Relaxed structures: Cs2ScCl5

In Cs2ScCl5, every Cs atom was replaced by Na, K or Rb. Each began in the structure of Cs2ScCl5, and the atoms and the lattice relaxed within its symmetry.

Cs2ScCl5 (P4/mmm), relaxed in r2SCAN (our DFT code):
{"group": "P4/mmm", "cell": {"a": 7.521, "c": 5.045}, "sites": [["Cl", "1b", 0, 0, 0.5], ["Cl", "4j", 0.2322, 0.2322, 0], ["Cs", "2e", 0, 0.5, 0.5], ["Sc", "1a", 0, 0, 0]]}

Cs2ScCl5 (P4/mmm), relaxed in r2SCAN+D3(BJ)-ATM+SOC (our DFT code):
{"group": "P4/mmm", "cell": {"a": 7.428, "c": 5.031}, "sites": [["Cl", "1b", 0, 0, 0.5], ["Cl", "4j", 0.2348, 0.2348, 0], ["Cs", "2e", 0, 0.5, 0.5], ["Sc", "1a", 0, 0, 0]]}

Cs2ScCl5 (P4/mmm), relaxed in SCAN+rVV10 (VASP):
{"group": "P4/mmm", "cell": {"a": 7.35, "c": 5.019}, "sites": [["Cl", "1b", 0, 0, 0.5], ["Cl", "4j", 0.237, 0.237, 0], ["Cs", "2e", 0, 0.5, 0.5], ["Sc", "1a", 0, 0, 0]]}

Cs2ScCl5 (P4/mmm), relaxed in WC (SIESTA):
{"group": "P4/mmm", "cell": {"a": 7.402, "c": 5.002}, "sites": [["Cl", "1b", 0, 0, 0.5], ["Cl", "4j", 0.2344, 0.2344, 0], ["Cs", "2e", 0, 0.5, 0.5], ["Sc", "1a", 0, 0, 0]]}

Na2ScCl5 (P4/mmm), unstable to distortion according to a learned potential, relaxed in PBEsol (our DFT code):
{"group": "P4/mmm", "cell": {"a": 6.899, "c": 4.802}, "sites": [["Cl", "1b", 0, 0, 0.5], ["Cl", "4j", 0.2502, 0.2502, 0], ["Na", "2e", 0, 0.5, 0.5], ["Sc", "1a", 0, 0, 0]]}

Na2ScCl5 (P4/mmm), unstable to distortion according to a learned potential, relaxed in r2SCAN+D3(BJ)-ATM+SOC (our DFT code):
{"group": "P4/mmm", "cell": {"a": 6.916, "c": 4.813}, "sites": [["Cl", "1b", 0, 0, 0.5], ["Cl", "4j", 0.2508, 0.2508, 0], ["Na", "2e", 0, 0.5, 0.5], ["Sc", "1a", 0, 0, 0]]}

Na2ScCl5 (P4/mmm), unstable to distortion according to a learned potential, relaxed in SCAN+rVV10 (VASP):
{"group": "P4/mmm", "cell": {"a": 6.872, "c": 4.807}, "sites": [["Cl", "1b", 0, 0, 0.5], ["Cl", "4j", 0.252, 0.252, 0], ["Na", "2e", 0, 0.5, 0.5], ["Sc", "1a", 0, 0, 0]]}

Na2ScCl5 (P4/mmm), unstable to distortion according to a learned potential, relaxed in WC (SIESTA):
{"group": "P4/mmm", "cell": {"a": 6.913, "c": 4.821}, "sites": [["Cl", "1b", 0, 0, 0.5], ["Cl", "4j", 0.25, 0.25, 0], ["Na", "2e", 0, 0.5, 0.5], ["Sc", "1a", 0, 0, 0]]}

K2ScCl5 (P4/mmm), unstable to distortion according to a learned potential, relaxed in PBEsol (our DFT code):
{"group": "P4/mmm", "cell": {"a": 7.063, "c": 4.877}, "sites": [["Cl", "1b", 0, 0, 0.5], ["Cl", "4j", 0.2448, 0.2448, 0], ["K", "2e", 0, 0.5, 0.5], ["Sc", "1a", 0, 0, 0]]}

K2ScCl5 (P4/mmm), unstable to distortion according to a learned potential, relaxed in r2SCAN+D3(BJ)-ATM+SOC (our DFT code):
{"group": "P4/mmm", "cell": {"a": 7.054, "c": 4.892}, "sites": [["Cl", "1b", 0, 0, 0.5], ["Cl", "4j", 0.2464, 0.2464, 0], ["K", "2e", 0, 0.5, 0.5], ["Sc", "1a", 0, 0, 0]]}

K2ScCl5 (P4/mmm), unstable to distortion according to a learned potential, relaxed in SCAN+rVV10 (VASP):
{"group": "P4/mmm", "cell": {"a": 7.001, "c": 4.879}, "sites": [["Cl", "1b", 0, 0, 0.5], ["Cl", "4j", 0.248, 0.248, 0], ["K", "2e", 0, 0.5, 0.5], ["Sc", "1a", 0, 0, 0]]}

K2ScCl5 (P4/mmm), unstable to distortion according to a learned potential, relaxed in WC (SIESTA):
{"group": "P4/mmm", "cell": {"a": 7.082, "c": 4.899}, "sites": [["Cl", "1b", 0, 0, 0.5], ["Cl", "4j", 0.2445, 0.2445, 0], ["K", "2e", 0, 0.5, 0.5], ["Sc", "1a", 0, 0, 0]]}

Rb2ScCl5 (P4/mmm), unstable to distortion according to a learned potential, relaxed in PBEsol (our DFT code):
{"group": "P4/mmm", "cell": {"a": 7.187, "c": 4.921}, "sites": [["Cl", "1b", 0, 0, 0.5], ["Cl", "4j", 0.2409, 0.2409, 0], ["Rb", "2e", 0, 0.5, 0.5], ["Sc", "1a", 0, 0, 0]]}

Rb2ScCl5 (P4/mmm), unstable to distortion according to a learned potential, relaxed in r2SCAN+D3(BJ)-ATM+SOC (our DFT code):
{"group": "P4/mmm", "cell": {"a": 7.181, "c": 4.947}, "sites": [["Cl", "1b", 0, 0, 0.5], ["Cl", "4j", 0.2424, 0.2424, 0], ["Rb", "2e", 0, 0.5, 0.5], ["Sc", "1a", 0, 0, 0]]}

Rb2ScCl5 (P4/mmm), unstable to distortion according to a learned potential, relaxed in SCAN+rVV10 (VASP):
{"group": "P4/mmm", "cell": {"a": 7.117, "c": 4.931}, "sites": [["Cl", "1b", 0, 0, 0.5], ["Cl", "4j", 0.2445, 0.2445, 0], ["Rb", "2e", 0, 0.5, 0.5], ["Sc", "1a", 0, 0, 0]]}

Rb2ScCl5 (P4/mmm), unstable to distortion according to a learned potential, relaxed in WC (SIESTA):
{"group": "P4/mmm", "cell": {"a": 7.206, "c": 4.943}, "sites": [["Cl", "1b", 0, 0, 0.5], ["Cl", "4j", 0.2406, 0.2406, 0], ["Rb", "2e", 0, 0.5, 0.5], ["Sc", "1a", 0, 0, 0]]}

Rb2ScCl5 (P4/mmm), held on the lattice of Cs2ScCl5, relaxed in r2SCAN (our DFT code):
{"group": "P4/mmm", "cell": {"a": 7.521, "c": 5.045}, "sites": [["Cl", "1b", 0, 0, 0.5], ["Cl", "4j", 0.2325, 0.2325, 0], ["Rb", "2e", 0, 0.5, 0.5], ["Sc", "1a", 0, 0, 0]]}

Rb2ScCl5 (P4/mmm), held on the lattice of Cs2ScCl5, relaxed in PBEsol (our DFT code):
{"group": "P4/mmm", "cell": {"a": 7.406, "c": 4.985}, "sites": [["Cl", "1b", 0, 0, 0.5], ["Cl", "4j", 0.2343, 0.2343, 0], ["Rb", "2e", 0, 0.5, 0.5], ["Sc", "1a", 0, 0, 0]]}

Rb2ScCl5 (P4/mmm), held on the lattice of Cs2ScCl5, relaxed in r2SCAN+D3(BJ)-ATM+SOC (our DFT code):
{"group": "P4/mmm", "cell": {"a": 7.428, "c": 5.031}, "sites": [["Cl", "1b", 0, 0, 0.5], ["Cl", "4j", 0.2352, 0.2352, 0], ["Rb", "2e", 0, 0.5, 0.5], ["Sc", "1a", 0, 0, 0]]}

Rb2ScCl5 (P4/mmm), held on the lattice of Cs2ScCl5, relaxed in SCAN+rVV10 (VASP):
{"group": "P4/mmm", "cell": {"a": 7.35, "c": 5.02}, "sites": [["Cl", "1b", 0, 0, 0.5], ["Cl", "4j", 0.2373, 0.2373, 0], ["Rb", "2e", 0, 0.5, 0.5], ["Sc", "1a", 0, 0, 0]]}

Rb2ScCl5 (P4/mmm), held on the lattice of Cs2ScCl5, relaxed in WC (SIESTA):
{"group": "P4/mmm", "cell": {"a": 7.4, "c": 5.002}, "sites": [["Cl", "1b", 0, 0, 0.5], ["Cl", "4j", 0.2348, 0.2348, 0], ["Rb", "2e", 0, 0.5, 0.5], ["Sc", "1a", 0, 0, 0]]}
